Relaxed structures from a DFT study of an O vacancy in amorphous In-Ga-Zn oxide (In:Ga:Zn = 2:3:1)

They can include metastable forms and reference structures, such as a clean host or a free molecule. Learned potentials proposed many of the starting structures, and made any amorphous part.

A periodic cell (Ga36In24O101Zn12, charge +2), relaxed in r2SCAN:
173
Lattice="12.983 0 0 0 12.983 0 0 0 12.983" pbc="T T T"
Ga 4.836 12.771 0.015
O 0.235 4.214 0.126
Ga 9.014 4.353 0.082
In 1.825 10.294 0.114
O 8.714 10.357 0.172
Ga 10.286 9.459 0.475
In 7.626 1.028 0.724
O 5.271 9.544 0.762
O 0.536 11.995 0.849
O 6.409 12.287 0.768
Ga 6.283 5.993 0.899
Ga 4.826 3.031 1.041
Ga 11.977 5.297 0.963
Zn 7.01 10.431 0.97
O 12.605 7.055 1.147
Zn 1.986 3.765 1.197
O 8.754 3.011 1.334
O 4.24 0.933 1.441
O 11.655 2.316 1.387
O 11.889 9.82 1.49
In 2.221 0.084 1.577
O 9.292 0.209 1.888
O 5.957 4.461 1.88
In 1.891 7.19 1.917
O 9.841 8.255 1.887
O 2.276 9.403 1.9
O 1.543 1.93 2.05
Ga 10.095 1.879 2.115
O 6.58 7.351 2.058
Ga 5.016 8.347 2.132
Ga 11.85 8.222 2.446
O 3.678 3.407 2.488
O 1.549 5.202 2.495
Zn 12.085 11.46 2.48
O 6.77 1.658 2.648
Ga 12.813 1.89 2.72
O 11.537 5.111 2.771
O 3.832 7.043 2.851
O 7.682 10.592 2.916
Ga 5.296 0.71 2.996
Ga 8.951 11.97 3.215
O 12.185 0.259 3.304
In 7.738 3.445 3.267
O 0.588 8.082 3.416
Ga 9.281 9.124 3.431
O 2.312 11.931 3.4
Ga 1.629 10.097 3.5
Ga 0.186 4.758 3.6
In 4.581 4.924 3.567
O 8.467 5.374 3.627
O 10.241 10.734 3.667
O 9.676 2.435 3.814
Zn 7.204 6.813 3.777
O 5.24 9.156 3.792
O 5.129 12.067 3.835
Zn 2.451 2.542 3.943
O 0.338 3.027 4.102
Ga 6.223 10.644 4.084
In 10.289 6.096 4.185
O 10.952 8.118 4.177
O 0.021 10.762 4.287
O 4.125 1.309 4.359
O 8.183 8.26 4.633
O 8.438 12.876 4.737
O 6.312 3.802 4.767
Ga 3.392 12.59 4.761
O 5.569 6.301 4.922
In 4.074 7.927 5.029
O 2.401 9.284 4.986
O 0.097 5.775 5.122
Ga 0.892 7.485 5.14
Ga 9.674 1.227 5.185
O 3.523 3.885 5.17
In 12.973 12.769 5.214
Zn 11.536 9.785 5.287
O 1.686 1.016 5.393
O 2.495 6.712 5.691
O 6.823 10.659 5.838
O 11.076 0.346 5.981
In 5.144 2.376 5.964
O 10.692 5.291 6.003
Ga 6.474 5.13 6.203
Ga 7.443 12.334 6.268
O 8.919 2.407 6.377
Ga 2.748 5.018 6.393
In 7.087 8.518 6.404
O 0.025 8.6 6.35
O 3.373 11.711 6.368
O 6.456 0.862 6.628
Ga 12.585 4.789 6.647
In 1.663 10.18 6.731
Ga 9.966 3.827 6.824
O 10.525 10.514 6.835
O 5.018 8.508 6.857
Ga 1.775 2.06 6.971
O 1.37 3.912 6.957
O 7.449 6.503 6.957
O 0.393 11.72 7.065
O 11.689 3.25 7.177
O 3.597 1.664 7.323
O 6.058 3.721 7.362
Ga 10.55 12.284 7.466
O 8.707 12.616 7.608
O 3.948 5.512 7.676
Ga 3.734 12.877 7.833
Ga 12.27 7.832 7.909
Zn 4.601 10.179 7.926
O 12.902 6.1 7.956
O 10.432 7.851 7.97
In 7.94 1.644 8.064
O 8.985 4.554 8.121
Zn 9.106 6.449 8.13
O 7.936 9.113 8.231
O 2.79 9.28 8.205
Ga 9.744 9.551 8.2
O 0.817 1.384 8.368
O 5.245 11.942 8.39
In 4.016 7.409 8.58
Ga 0.576 12.524 8.794
O 11.61 12.92 8.82
In 11.857 2.077 8.887
O 2.504 12.244 9.042
In 4.965 4.26 9.067
O 12.862 9.094 9.094
O 9.721 2.033 9.314
O 5.167 9.073 9.556
O 10.018 10.47 9.737
O 6.902 1.182 9.757
In 0.623 5.412 9.798
Ga 6.995 9.39 9.784
Zn 8.835 4.105 9.915
O 2.309 7.048 9.929
Ga 6.137 12.523 9.906
O 4.976 6.183 10.095
In 1.76 9.05 10.061
O 4.329 2.643 10.216
O 12.496 3.641 10.157
O 6.826 4.184 10.218
O 9.098 6.242 10.287
O 7.213 11.112 10.427
O 2.304 4.47 10.522
O 0.448 11.681 10.509
In 11.823 9.982 10.721
Zn 3.108 11.861 10.816
In 6.995 6.211 10.905
O 12.272 6.536 10.93
Zn 6.155 2.478 11.01
Ga 9.802 1.671 11.132
O 4.826 12.752 11.17
Ga 2.842 2.851 11.251
O 7.03 8.29 11.258
Ga 10.486 6.717 11.428
O 3.203 9.857 11.412
In 9.059 11.444 11.422
O 11.636 1.493 11.54
O 9.275 3.343 11.599
In 3.365 5.891 11.649
O 1.423 1.837 11.828
Ga 12.878 2.926 11.821
In 4.994 8.748 11.823
O 0.545 9.28 11.827
O 10.673 8.492 11.917
O 8.745 0.463 11.964
In 12.589 12.73 12.112
O 11.044 11.321 12.176
Zn 0.287 7.423 12.311
O 5.019 6.74 12.721
O 3.521 3.78 12.817
O 7.634 5.509 12.787
O 6.026 2.156 12.879
O 2.139 7.041 12.852
O 3.084 12.038 12.94
O 10.439 5.53 12.953

A periodic cell (Ga36In24O101Zn12, charge +2), relaxed in HSE06:
173
Lattice="12.983 0 0 0 12.983 0 0 0 12.983" pbc="T T T"
Ga 4.831 12.775 0.018
O 0.217 4.191 0.13
Ga 8.998 4.355 0.081
In 1.837 10.289 0.112
O 8.706 10.34 0.154
Ga 10.267 9.439 0.48
In 7.616 1.032 0.719
O 6.416 12.295 0.732
O 5.269 9.536 0.753
O 0.547 11.985 0.826
Ga 6.267 6.007 0.888
Ga 4.835 3.047 1.033
Ga 11.973 5.282 0.966
Zn 7.006 10.444 0.973
Zn 1.988 3.759 1.187
O 12.586 7.043 1.151
O 8.745 3.021 1.341
O 4.237 0.918 1.445
O 11.636 2.33 1.438
O 11.86 9.811 1.498
In 2.22 0.069 1.573
O 9.269 0.225 1.906
O 5.944 4.483 1.874
In 1.89 7.187 1.925
O 9.825 8.253 1.897
O 2.243 9.405 1.899
O 1.547 1.912 2.026
O 6.571 7.356 2.047
Ga 10.075 1.889 2.136
Ga 5.014 8.352 2.129
Ga 11.846 8.212 2.444
O 3.692 3.406 2.485
O 1.551 5.202 2.483
Zn 12.07 11.445 2.492
O 6.75 1.674 2.631
Ga 12.83 1.881 2.719
O 11.557 5.105 2.78
O 3.83 7.05 2.84
O 7.65 10.62 2.915
Ga 5.282 0.726 3.003
Ga 8.928 11.971 3.217
O 12.222 0.247 3.303
In 7.729 3.452 3.258
O 0.58 8.057 3.414
Ga 9.289 9.12 3.441
O 2.32 11.934 3.398
Ga 1.64 10.109 3.502
Ga 0.206 4.754 3.602
In 4.584 4.924 3.562
O 8.474 5.375 3.629
O 10.218 10.736 3.66
O 9.64 2.434 3.832
Zn 7.222 6.827 3.758
O 5.215 9.171 3.783
Zn 2.473 2.56 3.929
O 5.123 12.093 3.854
O 0.382 3.023 4.084
Ga 6.199 10.656 4.086
In 10.301 6.064 4.179
O 10.939 8.095 4.172
O 0.023 10.749 4.286
O 4.133 1.328 4.377
O 8.149 8.3 4.625
O 8.43 12.877 4.741
O 6.33 3.8 4.763
Ga 3.366 12.623 4.775
O 5.569 6.303 4.896
In 4.078 7.928 5.02
O 2.395 9.278 4.983
O 0.118 5.76 5.129
Ga 0.901 7.475 5.135
Ga 9.661 1.223 5.195
O 3.546 3.905 5.169
In 12.976 12.753 5.209
Zn 11.556 9.751 5.298
O 1.693 0.982 5.392
O 2.51 6.706 5.659
O 6.801 10.67 5.839
O 11.075 0.322 5.95
In 5.164 2.385 5.981
O 10.712 5.256 5.981
Ga 6.482 5.15 6.166
Ga 7.432 12.34 6.261
O 8.956 2.38 6.431
Ga 2.755 5.022 6.39
In 7.083 8.527 6.405
O 0.039 8.577 6.358
O 3.367 11.712 6.366
O 6.491 0.887 6.65
Ga 12.602 4.776 6.649
In 1.677 10.174 6.722
Ga 9.982 3.821 6.841
O 5.018 8.5 6.847
O 10.543 10.492 6.842
O 1.383 3.896 6.925
O 7.468 6.513 6.917
Ga 1.785 2.049 6.958
O 0.403 11.701 7.053
O 11.702 3.248 7.188
O 3.6 1.648 7.306
O 5.997 3.795 7.331
Ga 10.568 12.266 7.437
O 8.722 12.577 7.591
O 3.872 5.539 7.727
Ga 3.72 12.87 7.834
Ga 12.277 7.817 7.916
Zn 4.601 10.179 7.917
O 12.903 6.081 7.971
O 10.443 7.847 7.972
In 8.005 1.568 8.101
O 9.024 4.564 8.136
Zn 9.102 6.455 8.129
O 7.941 9.107 8.226
O 2.781 9.288 8.207
Ga 9.75 9.542 8.208
O 0.814 1.37 8.34
O 5.233 11.951 8.397
In 4.005 7.429 8.595
Ga 0.573 12.516 8.78
O 11.615 12.921 8.785
In 11.869 2.066 8.876
O 2.495 12.249 9.048
In 4.975 4.31 9.059
O 12.856 9.061 9.12
O 9.749 2.013 9.341
O 5.17 9.087 9.547
O 6.906 1.175 9.761
In 0.595 5.4 9.818
Ga 6.994 9.401 9.775
O 10.014 10.446 9.751
Zn 8.829 4.116 9.925
Ga 6.128 12.524 9.911
O 2.322 7.08 9.952
O 4.983 6.208 10.096
In 1.755 9.062 10.064
O 4.328 2.707 10.199
O 12.505 3.609 10.155
O 6.826 4.211 10.208
O 9.091 6.25 10.305
O 7.222 11.121 10.411
O 0.422 11.675 10.489
O 2.274 4.512 10.565
In 11.815 9.96 10.729
Zn 3.115 11.867 10.818
In 6.993 6.222 10.909
Zn 6.145 2.496 10.992
O 12.267 6.513 10.957
Ga 9.83 1.675 11.162
O 7.012 8.295 11.241
O 4.823 12.766 11.174
Ga 2.857 2.893 11.251
Ga 10.482 6.705 11.445
O 3.206 9.857 11.41
In 9.056 11.443 11.427
O 11.655 1.475 11.585
O 9.273 3.34 11.606
In 3.351 5.933 11.644
O 1.461 1.857 11.809
Ga 12.904 2.906 11.818
In 4.996 8.756 11.818
O 0.551 9.291 11.828
O 10.682 8.476 11.93
O 8.768 0.461 11.978
In 12.576 12.69 12.105
O 11.036 11.306 12.163
Zn 0.279 7.437 12.325
O 5.009 6.757 12.709
O 3.532 3.797 12.822
O 7.616 5.507 12.783
O 6.026 2.167 12.873
O 2.13 7.048 12.872
O 3.089 12.028 12.946
O 10.427 5.522 12.968

A periodic cell (Ga36In24O101Zn12, charge +2), relaxed in r2SCAN:
173
Lattice="12.983 0 0 0 12.983 0 0 0 12.983" pbc="T T T"
Ga 4.813 12.49 0.043
Ga 8.977 4.378 0.109
In 1.77 10.252 0.107
O 0.195 4.211 0.176
O 8.751 10.279 0.16
Ga 10.36 9.456 0.47
O 6.523 12.199 0.545
O 5.241 9.635 0.724
In 7.576 1 0.783
Ga 4.976 3.293 0.938
Ga 6.319 6.224 0.873
O 0.51 12.016 0.906
Ga 11.947 5.332 0.963
Zn 7.063 10.37 0.967
O 12.665 7.05 1.148
Zn 1.914 3.663 1.155
O 4.244 0.655 1.399
O 11.688 2.216 1.359
O 8.767 3.054 1.381
O 11.964 9.798 1.506
In 2.23 0.067 1.579
O 5.865 4.74 1.841
O 9.293 0.215 1.889
In 1.92 7.143 1.896
O 9.904 8.241 1.889
O 2.267 9.382 1.896
Ga 10.096 1.891 2.09
O 6.598 7.563 2.056
Ga 4.959 8.476 2.133
O 1.618 1.939 2.193
O 1.749 5.099 2.526
Ga 11.896 8.203 2.471
Zn 12.108 11.444 2.527
O 4.183 2.974 2.574
O 6.8 1.671 2.712
Ga 12.815 1.877 2.743
O 11.613 5.185 2.789
O 3.84 7.113 2.849
O 7.742 10.571 2.904
Ga 5.074 1.17 2.974
Ga 8.989 11.973 3.218
O 12.236 0.245 3.356
In 7.783 3.402 3.396
O 0.625 7.989 3.431
Ga 9.3 9.116 3.418
O 2.367 11.891 3.422
Ga 1.642 10.088 3.502
Ga 0.272 4.786 3.583
In 4.576 4.827 3.571
O 8.451 5.368 3.584
Zn 7.165 6.795 3.739
O 10.278 10.726 3.653
O 9.729 2.426 3.817
O 5.155 9.314 3.776
O 5.302 12.237 3.774
Ga 6.267 10.729 4.039
O 0.234 3.06 4.103
Zn 2.277 2.423 4.193
In 10.263 6.112 4.163
O 10.975 8.116 4.192
O 0.05 10.75 4.315
O 3.983 1.239 4.52
O 8.217 8.203 4.618
Ga 3.663 12.363 4.662
O 8.502 12.867 4.749
O 6.231 3.802 4.822
O 5.554 6.306 4.874
In 4.1 7.944 4.994
O 2.383 9.253 4.992
O 3.402 3.897 5.102
Ga 9.718 1.229 5.201
O 0.309 5.724 5.157
Ga 0.968 7.501 5.187
Zn 11.549 9.782 5.3
In 0.013 12.784 5.275
O 1.485 1.21 5.613
O 6.867 10.659 5.799
O 10.794 5.236 5.913
O 2.563 6.798 5.899
O 11.097 0.358 6.021
In 5.131 2.317 6.014
Ga 6.263 5.163 6.331
O 3.398 11.679 6.339
Ga 7.483 12.328 6.261
O 8.952 2.432 6.368
Ga 2.795 5.041 6.405
In 7.114 8.517 6.377
O 0.025 8.6 6.355
O 6.464 0.829 6.612
Ga 12.638 4.787 6.644
In 1.663 10.186 6.742
Ga 10.03 3.836 6.815
O 5.047 8.528 6.816
O 10.531 10.532 6.839
O 7.351 6.498 7.034
O 0.402 11.727 7.106
Ga 1.757 2.116 7.193
O 11.753 3.252 7.213
O 1.466 3.997 7.17
O 3.599 1.679 7.429
O 6.179 3.569 7.429
O 4.309 5.455 7.45
Ga 10.538 12.299 7.485
O 8.707 12.652 7.621
Ga 3.715 12.854 7.812
Ga 12.255 7.836 7.905
Zn 4.607 10.175 7.916
In 7.889 1.705 8.04
O 12.861 6.104 7.962
O 10.418 7.864 7.952
O 9.093 4.594 8.122
Zn 9.063 6.483 8.148
O 7.952 9.126 8.203
O 2.813 9.254 8.174
Ga 9.755 9.57 8.204
O 5.231 11.939 8.387
In 4.085 7.375 8.485
O 0.838 1.417 8.601
Ga 0.562 12.531 8.843
O 11.602 12.922 8.838
In 11.825 2.076 8.939
O 2.483 12.185 9.007
In 5.045 4.187 9.087
O 12.87 9.096 9.085
O 9.686 2.059 9.335
O 5.195 9.042 9.513
O 6.878 1.17 9.748
In 0.617 5.368 9.764
O 2.356 6.992 9.813
Ga 7.016 9.393 9.756
O 10.013 10.473 9.755
Zn 8.898 4.119 9.911
Ga 6.11 12.511 9.917
O 4.98 6.128 10.032
In 1.782 8.984 10.019
O 12.472 3.643 10.203
O 6.887 4.177 10.232
O 4.362 2.665 10.329
O 9.101 6.264 10.284
O 7.218 11.11 10.407
O 2.303 4.462 10.537
O 0.437 11.716 10.567
In 11.835 10 10.708
Zn 3.056 11.836 10.799
In 6.998 6.218 10.884
O 12.283 6.497 10.921
Zn 6.226 2.448 11.039
Ga 9.775 1.689 11.158
O 7.045 8.299 11.236
O 4.798 12.677 11.189
Ga 2.852 2.88 11.319
Ga 10.497 6.716 11.419
O 3.188 9.81 11.372
O 11.627 1.486 11.533
In 9.032 11.448 11.458
O 9.312 3.381 11.626
In 3.374 5.933 11.591
In 5.005 8.806 11.777
O 0.549 9.253 11.781
Ga 12.848 2.927 11.86
O 10.74 8.477 11.917
O 8.745 0.476 11.999
O 1.445 1.917 11.995
O 11.034 11.285 12.212
In 12.54 12.729 12.181
Zn 0.278 7.409 12.29
O 5.035 6.822 12.64
O 7.63 5.573 12.793
O 2.141 7.041 12.819
O 6.154 2.325 12.923
O 3.499 3.875 12.897
O 2.992 11.955 12.883
O 10.412 5.564 12.972

A periodic cell (Ga36In24O101Zn12, charge +2), relaxed in HSE06:
173
Lattice="12.983 0 0 0 12.983 0 0 0 12.983" pbc="T T T"
Ga 4.811 12.527 0.038
Ga 8.962 4.383 0.095
In 1.794 10.255 0.115
O 8.743 10.285 0.135
O 0.179 4.195 0.179
Ga 10.325 9.438 0.474
O 6.519 12.217 0.51
O 5.25 9.629 0.726
In 7.579 0.998 0.755
Ga 6.291 6.209 0.867
O 0.527 12.014 0.886
Ga 4.981 3.267 0.951
Ga 11.935 5.316 0.964
Zn 7.059 10.396 0.962
Zn 1.909 3.675 1.153
O 12.622 7.037 1.16
O 4.247 0.653 1.42
O 11.688 2.217 1.395
O 8.788 3.066 1.377
O 11.915 9.799 1.505
In 2.237 0.056 1.588
O 5.871 4.723 1.84
O 9.282 0.222 1.897
In 1.927 7.148 1.93
O 9.874 8.246 1.893
O 2.245 9.396 1.902
O 6.605 7.541 2.042
Ga 10.099 1.881 2.101
Ga 4.979 8.463 2.126
O 1.631 1.927 2.175
O 1.727 5.107 2.528
Ga 11.876 8.203 2.46
Zn 12.106 11.439 2.518
O 4.205 2.965 2.6
O 6.811 1.673 2.667
Ga 12.839 1.869 2.746
O 11.606 5.142 2.788
O 3.853 7.122 2.841
O 7.719 10.598 2.894
Ga 5.105 1.146 2.987
Ga 8.973 11.974 3.217
O 12.265 0.235 3.344
In 7.816 3.4 3.341
O 0.606 7.996 3.416
Ga 9.298 9.118 3.423
O 2.377 11.901 3.431
Ga 1.657 10.099 3.51
Ga 0.269 4.774 3.587
In 4.628 4.79 3.595
O 8.476 5.366 3.639
Zn 7.208 6.819 3.718
O 10.255 10.725 3.658
O 9.718 2.411 3.826
O 5.169 9.29 3.776
O 5.299 12.228 3.787
Ga 6.258 10.716 4.042
O 0.28 3.05 4.096
Zn 2.328 2.422 4.176
In 10.309 6.067 4.183
O 10.957 8.089 4.18
O 0.052 10.74 4.303
O 4.042 1.243 4.545
O 8.167 8.274 4.606
Ga 3.663 12.381 4.679
O 8.487 12.87 4.747
O 6.334 3.76 4.785
O 5.578 6.268 4.868
In 4.105 7.922 4.981
O 2.396 9.258 4.989
O 3.474 3.887 5.14
O 0.198 5.74 5.143
Ga 9.714 1.214 5.205
Ga 0.94 7.479 5.155
Zn 11.561 9.756 5.292
In 0.027 12.765 5.253
O 1.517 1.161 5.566
O 2.548 6.726 5.704
O 6.835 10.678 5.808
O 11.101 0.315 5.979
O 10.755 5.222 5.96
In 5.148 2.339 6.05
Ga 6.478 5.141 6.18
Ga 7.465 12.341 6.249
O 3.41 11.67 6.345
O 8.981 2.373 6.428
Ga 2.762 5.032 6.4
In 7.103 8.532 6.38
O 0.047 8.578 6.358
O 6.516 0.876 6.664
Ga 12.623 4.774 6.656
In 1.675 10.17 6.724
O 5.041 8.499 6.811
O 10.559 10.489 6.847
Ga 10.018 3.807 6.852
O 7.462 6.509 6.919
O 1.409 3.945 7.049
Ga 1.755 2.089 7.138
O 0.42 11.707 7.083
O 11.734 3.246 7.237
O 6.003 3.772 7.346
O 3.589 1.659 7.41
Ga 10.58 12.258 7.45
O 8.736 12.572 7.598
O 3.938 5.526 7.702
Ga 3.704 12.849 7.818
Ga 12.279 7.826 7.913
Zn 4.606 10.179 7.884
O 12.89 6.092 7.976
O 10.445 7.851 7.969
In 8.018 1.553 8.11
O 9.046 4.569 8.126
Zn 9.104 6.46 8.119
O 7.953 9.109 8.204
O 2.793 9.261 8.185
Ga 9.758 9.547 8.211
O 5.225 11.952 8.39
O 0.839 1.394 8.547
In 4.027 7.426 8.559
Ga 0.567 12.515 8.821
O 11.616 12.916 8.8
In 11.858 2.063 8.937
O 2.48 12.181 9.011
In 4.989 4.303 9.081
O 12.859 9.084 9.108
O 9.736 2.028 9.366
O 5.187 9.087 9.511
Ga 7.008 9.413 9.748
O 6.892 1.165 9.764
In 0.61 5.395 9.804
O 10.01 10.451 9.759
Zn 8.852 4.125 9.919
O 2.324 7.06 9.915
Ga 6.096 12.517 9.923
In 1.761 9.042 10.04
O 4.987 6.211 10.095
O 12.505 3.629 10.191
O 6.85 4.224 10.198
O 4.351 2.747 10.294
O 9.1 6.262 10.289
O 7.228 11.129 10.389
O 0.428 11.71 10.546
O 2.277 4.523 10.616
In 11.819 9.985 10.72
Zn 3.059 11.856 10.807
In 7.007 6.242 10.881
Zn 6.196 2.494 11.002
O 12.275 6.492 10.958
Ga 9.818 1.696 11.192
O 7.022 8.314 11.222
O 4.788 12.71 11.186
Ga 2.874 2.929 11.328
Ga 10.491 6.711 11.429
O 3.192 9.822 11.385
In 9.037 11.452 11.448
O 11.661 1.482 11.561
O 9.281 3.373 11.621
In 3.351 5.996 11.626
Ga 12.889 2.922 11.846
In 5.006 8.815 11.784
O 0.544 9.282 11.803
O 10.728 8.471 11.925
O 8.782 0.474 12.007
O 1.482 1.933 11.964
O 11.031 11.298 12.184
In 12.547 12.701 12.165
Zn 0.265 7.438 12.321
O 4.99 6.862 12.694
O 7.601 5.565 12.78
O 6.15 2.32 12.902
O 3.512 3.867 12.924
O 2.114 7.055 12.873
O 3.003 11.961 12.896
O 10.399 5.553 12.972

A periodic cell (Ga36In24O101Zn12), relaxed in r2SCAN:
173
Lattice="12.983 0 0 0 12.983 0 0 0 12.983" pbc="T T T"
O 10.604 5.422 0.044
Ga 9.106 4.344 0.12
O 2.926 11.983 0.116
Ga 4.654 12.737 0.096
O 8.661 10.325 0.207
In 2.255 9.939 0.268
Ga 9.953 9.108 0.623
In 7.617 1.037 0.68
O 6.343 12.325 0.684
O 5.268 9.638 0.76
Ga 4.791 2.969 1.023
Ga 12.187 5.084 1.039
Ga 6.354 5.928 0.959
Zn 6.967 10.5 1.018
Zn 1.963 3.579 1.142
O 12.607 6.955 1.159
O 8.807 2.947 1.3
O 4.301 1.062 1.417
O 11.674 2.479 1.594
O 11.482 9.591 1.611
In 1.588 12.735 1.609
O 5.908 4.372 1.848
O 0.929 10.65 1.803
O 9.336 0.191 1.921
In 1.978 6.867 2.042
O 6.243 7.399 1.993
O 9.286 8.067 2.022
O 2.894 8.938 2.033
O 1.591 1.785 2.127
Ga 4.737 8.472 2.146
Ga 10.101 1.873 2.167
O 1.043 4.987 2.325
O 3.569 3.517 2.468
Ga 11.995 8.081 2.507
O 6.865 1.565 2.657
Zn 12.018 11.147 2.652
Ga 12.862 1.861 2.808
O 11.362 5.116 2.824
Ga 5.325 0.685 2.94
O 8.172 5.495 2.851
O 7.664 10.612 2.974
In 7.721 3.462 3.136
O 3.788 6.727 3.146
O 12.435 0.092 3.197
Ga 8.933 11.992 3.256
O 0.677 7.96 3.418
Ga 1.713 10.073 3.43
Ga 9.239 9.151 3.502
O 2.355 11.91 3.527
In 4.721 4.846 3.638
Zn 7.069 6.992 3.628
Ga 12.892 4.654 3.75
In 9.837 6.181 3.815
O 5.238 9.088 3.849
O 10.2 10.734 3.776
O 5.148 12.047 3.807
O 9.632 2.445 3.86
Zn 2.572 2.463 3.864
O 10.935 8.028 4.109
Ga 6.185 10.604 4.131
O 0.303 2.964 4.233
O 4.259 1.328 4.369
O 0.03 10.643 4.439
O 6.388 3.768 4.688
O 8.201 8.175 4.712
Ga 3.453 12.636 4.791
O 8.437 12.878 4.792
O 5.818 6.309 5.029
O 2.402 9.207 4.975
In 4.084 7.807 5.076
Ga 9.651 1.248 5.234
O 3.634 3.833 5.221
O 12.848 5.768 5.234
Ga 0.867 7.444 5.196
In 0.084 12.698 5.195
O 1.797 0.98 5.349
Zn 11.564 9.691 5.375
O 8.956 5.072 5.46
O 2.432 6.633 5.757
O 11.121 0.326 5.884
O 6.817 10.615 5.871
In 5.294 2.402 5.973
Ga 7.005 5.14 6.087
Ga 7.457 12.279 6.304
Ga 2.91 4.985 6.428
O 0.047 8.562 6.425
O 3.456 11.722 6.401
In 7.076 8.432 6.496
O 9.029 2.319 6.582
O 6.49 0.814 6.698
Ga 9.817 3.973 6.65
In 1.726 10.2 6.684
O 11.617 3.447 6.809
Ga 12.866 4.756 6.797
Ga 1.882 2.026 6.912
O 4.989 8.51 6.869
O 10.579 10.493 6.873
O 1.519 3.894 7.002
O 0.426 11.711 7.084
O 3.69 1.695 7.299
O 6.389 3.746 7.27
O 7.416 6.534 7.346
Ga 10.604 12.28 7.385
O 8.756 12.532 7.62
O 4.038 5.558 7.699
Ga 3.787 12.912 7.862
O 12.975 6.126 8.029
O 10.496 7.896 8.011
Ga 12.328 7.869 8.033
Zn 4.625 10.214 7.963
O 0.677 1.437 8.127
In 7.964 1.497 8.181
O 9.729 4.762 8.245
O 7.978 9.247 8.23
O 2.799 9.361 8.247
Zn 9.118 6.557 8.339
Ga 9.799 9.588 8.274
O 5.248 11.969 8.495
In 11.748 2.181 8.606
In 4.082 7.454 8.629
O 11.585 0 8.751
Ga 0.536 12.604 8.784
In 5.288 4.391 8.922
O 2.463 12.518 9.035
O 12.883 9.113 9.25
O 9.737 2.061 9.345
O 5.26 9.099 9.532
Ga 7.055 9.484 9.797
O 6.909 1.111 9.877
O 12.61 3.605 9.942
Zn 9.049 4.129 9.875
In 0.699 5.455 9.876
O 10.034 10.38 9.878
O 2.367 7.105 9.962
O 4.565 2.824 10.083
O 7.066 4.238 10.127
O 5.104 6.21 10.063
In 1.844 9.155 10.134
Ga 5.958 12.543 10.109
O 9.187 6.258 10.398
O 2.383 4.514 10.511
O 7.148 11.171 10.574
O 0.555 11.864 10.577
In 11.849 9.936 10.936
Zn 6.313 2.591 11.009
In 7.086 6.22 10.963
O 12.361 6.563 10.993
Zn 2.479 12.739 10.989
Ga 3.084 2.921 11.113
Ga 9.945 1.694 11.181
O 7.178 8.318 11.23
O 4.553 12.936 11.252
O 1.715 1.739 11.408
O 11.754 1.473 11.511
Ga 0.097 2.785 11.545
Ga 10.591 6.625 11.541
O 3.358 9.513 11.549
In 9.088 11.459 11.498
O 9.366 3.363 11.607
In 3.455 5.93 11.614
In 5.206 8.697 11.875
O 0.665 9.307 11.945
O 8.854 0.495 12.006
O 10.65 8.395 12.059
O 11.077 11.393 12.182
Zn 0.372 7.442 12.403
In 12.642 12.718 12.421
O 5.175 6.637 12.625
O 3.544 3.712 12.779
O 7.733 5.52 12.838
O 6.168 2.333 12.864
O 0.333 4.005 12.928
O 2.178 6.864 12.968
